Relaxed crystal structures

CuHg2AlTe4 (Pmn21), relaxed in r2SCAN:
{"group": "Pmn2_1", "cell": {"a": 8.817, "b": 7.719, "c": 7.328}, "sites": [["Cu", "2a", 0, 0.1569, 0], ["Hg", "4b", 0.2475, 0.3285, 0.492], ["Al", "2a", 0, 0.833, 0.4995], ["Te", "2a", 0, 0.1443, 0.6467], ["Te", "2a", 0, 0.852, 0.1397], ["Te", "4b", 0.2447, 0.3183, 0.1047]]}

Cu2BeSiTe4 (I-42m), relaxed in r2SCAN:
{"group": "I-42m", "cell": {"a": 5.812, "c": 11.897}, "sites": [["Cu", "4d", 0, 0.5, 0.25], ["Be", "2a", 0, 0, 0], ["Si", "2b", 0, 0, 0.5], ["Te", "8i", 0.2444, 0.2444, 0.1243]]}

Cu2BeSiTe4 (I-4), relaxed in r2SCAN:
{"group": "I-4", "cell": {"a": 5.892, "c": 11.538}, "sites": [["Cu", "2a", 0, 0, 0], ["Cu", "2c", 0, 0.5, 0.25], ["Be", "2d", 0, 0.5, 0.75], ["Si", "2b", 0, 0, 0.5], ["Te", "8g", 0.2586, 0.2436, 0.1294]]}

AgCuAl2Te4 (I-4), relaxed in r2SCAN:
{"group": "I-4", "cell": {"a": 6.192, "c": 12.106}, "sites": [["Ag", "2a", 0, 0, 0], ["Cu", "2c", 0, 0.5, 0.25], ["Al", "2b", 0, 0, 0.5], ["Al", "2d", 0, 0.5, 0.75], ["Te", "8g", 0.2373, 0.2435, 0.3692]]}

CuGeAsTe (Pmn21), relaxed in r2SCAN:
{"group": "Pmn2_1", "cell": {"a": 4.113, "b": 8.22, "c": 5.761}, "sites": [["Cu", "2a", 0, 0.3628, 0.95], ["Ge", "2a", 0, 0.8891, -0.0476], ["As", "2a", 0, 0.1347, 0.7054], ["Te", "2a", 0, 0.6231, 0.7051]]}

CuSiAsTe (Pmn21), relaxed in r2SCAN:
{"group": "Pmn2_1", "cell": {"a": 4.013, "b": 8.124, "c": 5.672}, "sites": [["Cu", "2a", 0, 0.3546, 0.95], ["Si", "2a", 0, 0.8891, -0.0482], ["As", "2a", 0, 0.1245, 0.6991], ["Te", "2a", 0, 0.6262, 0.7194]]}
